Relaxed crystal structures

K2MnP2O7 (P-421m), relaxed in r2SCAN+U:
{"group": "P-42_1m", "cell": {"a": 8.14, "c": 5.539}, "sites": [["K", "4e", 0.3358, 0.1642, 0.5121], ["Mn", "2a", 0, 0, 0], ["P", "4e", 0.1337, 0.3663, 0.9474], ["O", "2c", 0.5, 0, 0.1467], ["O", "4e", 0.1375, 0.3625, 0.2176], ["O", "8f", 0.0757, 0.2077, 0.8244]]}

Na2MnP2O7 (C2/c), relaxed in r2SCAN+U:
{"group": "C2/c", "cell": {"a": 14.678, "b": 5.752, "c": 8.329, "beta": 115.57}, "sites": [["Na", "8f", 0.2353, 0.1312, 0.8014], ["Mn", "4a", 0, 0, 0], ["P", "8f", 0.1082, 0.3541, 0.3492], ["O", "4e", 0, 0.4858, 0.25], ["O", "8f", 0.1133, 0.1737, 0.2168], ["O", "8f", 0.1069, 0.2346, 0.512], ["O", "8f", 0.188, 0.5373, 0.3954]]}

Cu2MnP2O7 (C2/c), relaxed in r2SCAN+U:
{"group": "C2/c", "cell": {"a": 6.994, "b": 9.096, "c": 9.319, "beta": 103.35}, "sites": [["Mn", "4a", 0, 0, 0], ["Cu", "8f", 0.1577, 0.3253, 0.0855], ["P", "8f", 0.1732, 0.6339, 0.188], ["O", "4e", 0, 0.5559, 0.25], ["O", "8f", 0.1028, 0.7791, 0.1189], ["O", "8f", 0.1542, 0.1408, 0.1749], ["O", "8f", 0.2756, 0.976, 0.9227]]}

K2MnP2O7 (Pmmn), relaxed in r2SCAN+U:
{"group": "Pmmn", "origin": 2, "cell": {"a": 13.103, "b": 5.385, "c": 6.584}, "sites": [["K", "4f", 0.5186, 0.25, 0.2591], ["Mn", "2a", 0.25, 0.25, 0.0331], ["P", "4f", 0.3605, 0.75, 0.1889], ["O", "2b", 0.25, 0.75, 0.3036], ["O", "4f", 0.4401, 0.75, 0.3518], ["O", "8g", 0.3626, 0.5164, 0.0557]]}

K2MnP2O7 (P1), relaxed in r2SCAN+U:
{"group": "P1", "cell": {"a": 5.395, "b": 5.568, "c": 7.43, "alpha": 75.05, "beta": 88.73, "gamma": 61.88}, "sites": [["K", "1a", 0, 0, 0], ["K", "1a", 0.2747, 0.4626, 0.6966], ["Mn", "1a", 0.9096, 0.258, 0.4737], ["P", "1a", 0.4161, 0.2474, 0.2372], ["P", "1a", 0.5855, 0.8429, 0.5971], ["O", "1a", 0.1668, 0.4308, 0.329], ["O", "1a", 0.2937, 0.9571, 0.6655], ["O", "1a", 0.342, 0.2373, 0.0472], ["O", "1a", 0.5317, 0.9212, 0.3717], ["O", "1a", 0.6649, 0.3062, 0.2448], ["O", "1a", 0.748, 0.5188, 0.6557], ["O", "1a", 0.7558, 0.9752, 0.646]]}

Cs2MnP2O7 (Pmmn), relaxed in r2SCAN+U:
{"group": "Pmmn", "origin": 2, "cell": {"a": 13.923, "b": 5.452, "c": 7.398}, "sites": [["Cs", "4f", 0.5338, 0.25, 0.2592], ["Mn", "2a", 0.25, 0.25, 0.0752], ["P", "4f", 0.3539, 0.75, 0.1994], ["O", "2b", 0.25, 0.75, 0.3032], ["O", "4f", 0.4292, 0.75, 0.3437], ["O", "8g", 0.355, 0.5181, 0.0818]]}

Cs2MnP2O7 (Cm), relaxed in r2SCAN+U:
{"group": "Cm", "cell": {"a": 10.265, "b": 5.504, "c": 8.812, "beta": 104.04}, "sites": [["Cs", "2a", 0.984, 0, 0.925], ["Cs", "2a", 0.2321, 0, 0.5495], ["Mn", "2a", 0.8216, 0, 0.2773], ["P", "2a", 0.3277, 0, 0.0596], ["P", "2a", 0.5191, 0, 0.3555], ["O", "2a", 0.3412, 0, -0.107], ["O", "2a", 0.4831, 0, 0.1659], ["O", "2a", 0.6723, 0, 0.4022], ["O", "4b", 0.7635, 0.2693, 0.1033], ["O", "4b", -0.0398, 0.2693, 0.4073]]}

Mn(HPO3)(HPO4) (P1), relaxed in r2SCAN+U:
{"group": "P1", "cell": {"a": 4.866, "b": 4.817, "c": 6.464, "alpha": 88.3, "beta": 90.2, "gamma": 120.4}, "sites": [["Mn", "1a", 0, 0, 0], ["P", "1a", 0.3328, 0.6647, 0.2337], ["P", "1a", 0.6666, 0.3391, 0.7639], ["O", "1a", 0.2756, 0.3371, 0.1699], ["O", "1a", 0.654, 0.9458, 0.1601], ["O", "1a", 0.0537, 0.7125, 0.1748], ["O", "1a", 0.72, 0.6612, 0.8355], ["O", "1a", 0.3406, 0.0592, 0.8313], ["O", "1a", 0.9463, 0.2855, 0.8134], ["O", "1a", 0.3664, 0.6796, 0.4753], ["H", "1a", 0.2041, 0.5089, 0.564], ["H", "1a", 0.6633, 0.3549, 0.5481]]}

Cs2MnP2O7 (Cm), relaxed in HSE06:
{"group": "Cm", "cell": {"a": 10.312, "b": 5.494, "c": 8.904, "beta": 104.33}, "sites": [["Cs", "2a", 0.984, 0, 0.925], ["Cs", "2a", 0.2312, 0, 0.5489], ["Mn", "2a", 0.8186, 0, 0.2734], ["P", "2a", 0.3267, 0, 0.0574], ["P", "2a", 0.517, 0, 0.3508], ["O", "2a", 0.3401, 0, 0.8928], ["O", "2a", 0.4807, 0, 0.1635], ["O", "2a", 0.6696, 0, 0.3968], ["O", "4b", 0.7628, 0.2694, 0.1002], ["O", "4b", 0.9586, 0.2694, 0.4019]]}

Rb2MnP2O7 (Cm), relaxed in r2SCAN+U:
{"group": "Cm", "cell": {"a": 10.008, "b": 5.465, "c": 8.367, "beta": 105.94}, "sites": [["Rb", "2a", 0.984, 0, 0.925], ["Rb", "2a", 0.2403, 0, 0.5469], ["Mn", "2a", 0.8279, 0, 0.2864], ["P", "2a", 0.3357, 0, 0.0563], ["P", "2a", 0.5311, 0, 0.3792], ["O", "2a", 0.3545, 0, 0.8839], ["O", "2a", 0.495, 0, 0.1782], ["O", "2a", 0.6897, 0, 0.4336], ["O", "4b", 0.7676, 0.2683, 0.0981], ["O", "4b", 0.9703, 0.2678, 0.4308]]}
